Relaxed point defects in MoTaN (P4/nmm)

Each is one defect in a periodic cell, named by the atoms that it adds and removes. Nearby atoms may have rearranged, and its site needn't be the most stable one. Unless it was free, the lattice is the bulk crystal's, which may come from another functional.

Cu in place of one Ta atom (CuMo20N20Ta19), relaxed in r2SCAN:
60
Lattice="-9.2317 -3.0772 0 -3.0772 9.2317 0 6.1545 -3.0772 -7.813" pbc="T T T"
Mo -2.304 -5.383 -7.101
Mo -2.306 -2.308 -7.064
Mo 0.771 -2.317 -7.07
Mo 3.853 -2.308 -7.064
Mo -5.379 0.774 -7.064
Mo -2.315 0.774 -7.07
Mo 0.773 0.772 -7.083
Mo 3.862 0.77 -7.07
Mo -2.306 3.851 -7.064
Mo 0.775 3.86 -7.07
Ta -3.817 -3.865 -5.171
Ta -3.842 -0.767 -5.211
Ta -0.754 -0.779 -5.218
Ta 2.324 -0.756 -5.218
Ta -6.899 2.336 -5.171
Ta -3.868 2.331 -5.171
Ta -0.777 2.299 -5.218
Ta 2.301 2.322 -5.218
Ta -3.863 5.362 -5.171
Ta -0.765 5.388 -5.211
N -5.385 -2.292 -4.882
N -2.3 -2.301 -4.872
N 0.787 -2.301 -4.882
N -5.385 0.767 -4.872
N -2.299 0.758 -4.882
N 0.774 0.772 -4.889
N -5.381 3.849 -4.939
N -2.299 3.845 -4.872
N 0.76 3.845 -4.883
N 0.768 6.93 -4.872
N -6.893 -3.822 -2.961
N -3.842 -0.767 -2.954
N -0.743 -0.794 -2.961
N -6.942 -0.74 -2.961
N -0.792 2.288 -2.961
N -0.765 5.388 -2.954
N -6.995 2.246 -2.95
N -3.778 2.235 -2.95
N -6.984 5.463 -2.95
N -3.767 5.452 -2.95
Ta -2.297 -2.362 -2.604
Ta -5.398 -2.27 -2.613
Ta -2.287 0.736 -2.612
Ta -8.494 0.755 -2.613
Ta -5.388 0.828 -2.604
Ta 0.774 0.772 -2.615
Ta -2.36 3.842 -2.604
Ta -8.402 3.856 -2.604
Ta -2.268 6.943 -2.612
Cu -5.381 3.849 -2.138
Mo -6.92 -0.759 -0.764
Mo -3.842 -0.767 -0.76
Mo -9.997 2.31 -0.76
Mo -6.947 2.291 -0.752
Mo -3.823 2.282 -0.752
Mo -0.773 2.31 -0.764
Mo -9.989 5.388 -0.764
Mo -6.939 5.415 -0.752
Mo -3.815 5.407 -0.752
Mo -3.842 8.457 -0.764

Cu in place of one Mo atom (CuMo19N20Ta20), relaxed in r2SCAN:
60
Lattice="-9.2317 -3.0772 0 -3.0772 9.2317 0 6.1545 -3.0772 -7.813" pbc="T T T"
Cu -2.304 -5.383 -7.063
Mo -2.303 -2.347 -7.06
Mo 0.78 -2.311 -7.057
Mo 3.892 -2.305 -7.06
Mo -5.382 0.813 -7.06
Mo -2.309 0.765 -7.057
Mo 0.773 0.772 -7.054
Mo 3.856 0.778 -7.057
Mo -2.345 3.848 -7.06
Mo 0.767 3.854 -7.057
Ta -3.823 -3.864 -5.214
Ta -3.842 -0.767 -5.212
Ta -0.772 -0.776 -5.209
Ta 2.321 -0.774 -5.209
Ta -6.9 2.33 -5.214
Ta -3.862 2.33 -5.214
Ta -0.775 2.317 -5.209
Ta 2.319 2.32 -5.209
Ta -3.862 5.368 -5.214
Ta -0.765 5.388 -5.212
N -5.375 -2.309 -4.866
N -2.306 -2.3 -4.869
N 0.77 -2.311 -4.866
N -5.378 0.766 -4.869
N -2.309 0.775 -4.866
N 0.773 0.772 -4.869
N -2.298 3.852 -4.869
N 0.777 3.855 -4.865
N 0.768 6.923 -4.869
N -5.381 3.849 -4.758
N -6.918 -3.846 -2.951
N -6.918 -0.765 -2.951
N -0.767 -0.769 -2.951
N -0.767 2.312 -2.951
N -3.842 -0.767 -2.944
N -6.918 2.305 -2.933
N -3.837 2.312 -2.933
N -6.925 5.386 -2.933
N -3.844 5.392 -2.933
N -0.765 5.387 -2.944
Ta -5.374 -2.306 -2.605
Ta -2.305 -2.299 -2.607
Ta -8.458 0.779 -2.605
Ta -5.38 0.765 -2.607
Ta -2.311 0.772 -2.605
Ta 0.773 0.772 -2.623
Ta -8.465 3.848 -2.607
Ta -5.381 3.849 -2.587
Ta -2.297 3.85 -2.607
Ta -2.304 6.919 -2.605
Mo -6.931 -0.775 -0.768
Mo -3.842 -0.767 -0.755
Mo -9.997 2.31 -0.755
Mo -0.757 2.299 -0.768
Mo -10.005 5.398 -0.768
Mo -3.831 8.473 -0.767
Mo -6.919 2.306 -0.744
Mo -3.838 2.311 -0.744
Mo -6.924 5.387 -0.744
Mo -3.843 5.392 -0.744

Cu in place of one N atom (CuMo20N19Ta20), relaxed in r2SCAN:
60
Lattice="-9.2317 -3.0772 0 -3.0772 9.2317 0 6.1545 -3.0772 -7.813" pbc="T T T"
Mo -2.308 -5.385 -7.248
Mo -2.309 -2.305 -7.071
Mo 0.786 -2.299 -7.058
Mo 3.843 -2.309 -7.071
Mo -5.384 0.766 -7.071
Mo -2.299 0.752 -7.058
Mo 3.838 0.786 -7.058
Mo -2.305 3.847 -7.071
Mo 0.752 3.838 -7.058
Mo 0.769 0.769 -7.049
Ta -3.928 -3.763 -5.243
Ta -3.847 -0.769 -5.201
Ta -0.762 -0.774 -5.204
Ta 2.313 -0.762 -5.204
Ta -7.008 2.226 -5.243
Ta -3.765 2.224 -5.243
Ta -0.774 2.3 -5.204
Ta 2.3 2.313 -5.204
Ta -0.769 5.385 -5.201
Ta -3.763 5.467 -5.243
N -5.427 -2.26 -4.851
N -2.306 -2.298 -4.877
N 0.817 -2.266 -4.851
N -2.266 0.721 -4.851
N -5.387 0.76 -4.877
N 0.769 0.769 -4.87
N -2.298 3.845 -4.877
N 0.721 3.804 -4.851
N 0.76 6.925 -4.877
Cu -5.385 3.847 -4.822
N -6.914 -3.837 -2.948
N -6.933 -0.76 -2.948
N -3.847 -0.769 -2.942
N -0.76 -0.779 -2.948
N -6.942 2.296 -2.906
N -3.834 2.29 -2.906
N -0.779 2.299 -2.948
N -6.936 5.403 -2.906
N -3.828 5.398 -2.906
N -0.769 5.385 -2.942
Ta -5.388 -2.297 -2.599
Ta -2.304 -2.32 -2.612
Ta -8.473 0.767 -2.599
Ta -5.389 0.782 -2.612
Ta -2.305 0.758 -2.599
Ta 0.769 0.769 -2.628
Ta -2.32 3.843 -2.612
Ta -8.45 3.85 -2.612
Ta -2.297 6.926 -2.599
Ta -5.385 3.847 -2.504
Mo -6.909 -0.759 -0.771
Mo -3.847 -0.769 -0.758
Mo -10.001 2.308 -0.758
Mo -0.78 2.323 -0.771
Mo -9.99 5.371 -0.771
Mo -3.861 8.452 -0.771
Mo -6.937 2.292 -0.728
Mo -3.83 2.295 -0.728
Mo -6.94 5.398 -0.728
Mo -3.834 5.402 -0.728
